Relaxed crystal structures

PO2 (R3m), relaxed in r2SCAN:
{"group": "R3m", "cell": {"a": 4.922, "c": 12.855}, "sites": [["P", "3a", 0, 0, 0], ["P", "3a", 0, 0, 0.3199], ["O", "3a", 0, 0, 0.4332], ["O", "9b", 0.1658, 0.8342, 0.9333]]}

BPO3 (R3), relaxed in r2SCAN:
{"group": "R3", "cell": {"a": 4.546, "c": 9.073}, "sites": [["B", "3a", 0, 0, 0], ["P", "3a", 0, 0, 0.2215], ["O", "9b", 0.3412, 0.0551, 0.2843]]}

BPON2 (Cc), relaxed in r2SCAN:
{"group": "Cc", "cell": {"a": 8.172, "b": 5.014, "c": 4.451, "beta": 89.17}, "sites": [["P", "4a", 0.177, 0.1647, 0.28], ["B", "4a", 0.8289, 0.1435, 0.2869], ["N", "4a", 0.2143, 0.1348, 0.6388], ["N", "4a", 0.7962, 0.1193, 0.6258], ["O", "4a", 0.9985, 0.2386, 0.2176]]}

BPON2 (Cc), relaxed in r2SCAN:
{"group": "Cc", "cell": {"a": 4.667, "b": 8.412, "c": 4.653, "beta": 109.94}, "sites": [["P", "4a", 0, 0.4082, 0], ["B", "4a", -0.0093, 0.7451, -0.0108], ["N", "4a", 0.4193, 0.0799, 0.1271], ["N", "4a", 0.3416, 0.7699, 0.1314], ["O", "4a", 0.3478, 0.3745, 0.1079]]}

BP3O6N2 (C2), relaxed in r2SCAN:
{"group": "C2", "cell": {"a": 6.37, "b": 6.828, "c": 6.355, "beta": 91.98}, "sites": [["P", "2a", 0, 0, 0], ["B", "2b", 0, 0.483, 0.5], ["P", "4c", 0.2526, 0.2275, 0.746], ["N", "4c", 0.2069, 0.1101, 0.9501], ["O", "4c", 0.0491, 0.8617, 0.1986], ["O", "4c", 0.6792, 0.1072, 0.4442], ["O", "4c", 0.5677, 0.8596, 0.6775]]}

BPON2 (P21), relaxed in r2SCAN:
{"group": "P2_1", "cell": {"a": 4.804, "b": 4.446, "c": 4.797, "beta": 116.92}, "sites": [["P", "2a", 0.3117, 0.28, 0.9757], ["B", "2a", 0.9774, 0.2891, 0.3408], ["N", "2a", 0.3337, 0.6389, 0.9103], ["N", "2a", 0.9284, 0.6278, 0.3476], ["O", "2a", 0.2283, 0.2174, 0.2426]]}

BP4O7N3 (Cc), relaxed in r2SCAN:
{"group": "Cc", "cell": {"a": 14.829, "b": 6.412, "c": 10.044, "beta": 132.48}, "sites": [["B", "4a", 0, 0.8801, 0], ["P", "4a", 0.408, 0.8733, 0.2046], ["P", "4a", 0.8039, 0.9029, 0.3964], ["P", "4a", 0.201, 0.8891, 0.5965], ["P", "4a", 0.5977, 0.8755, 0.7833], ["O", "4a", 0.1081, 0.9401, 0.0296], ["N", "4a", 0.5179, 0.9235, 0.2195], ["O", "4a", 0.9162, 0.9386, 0.4205], ["N", "4a", 0.3094, 0.9489, 0.6149], ["N", "4a", 0.7168, 0.9081, 0.8158], ["O", "4a", 0.0325, 0.8251, 0.1686], ["O", "4a", 0.443, 0.7993, 0.3805], ["O", "4a", 0.8442, 0.8346, 0.5804], ["O", "4a", 0.2425, 0.8057, 0.7804], ["O", "4a", 0.6337, 0.8073, 0.9706]]}
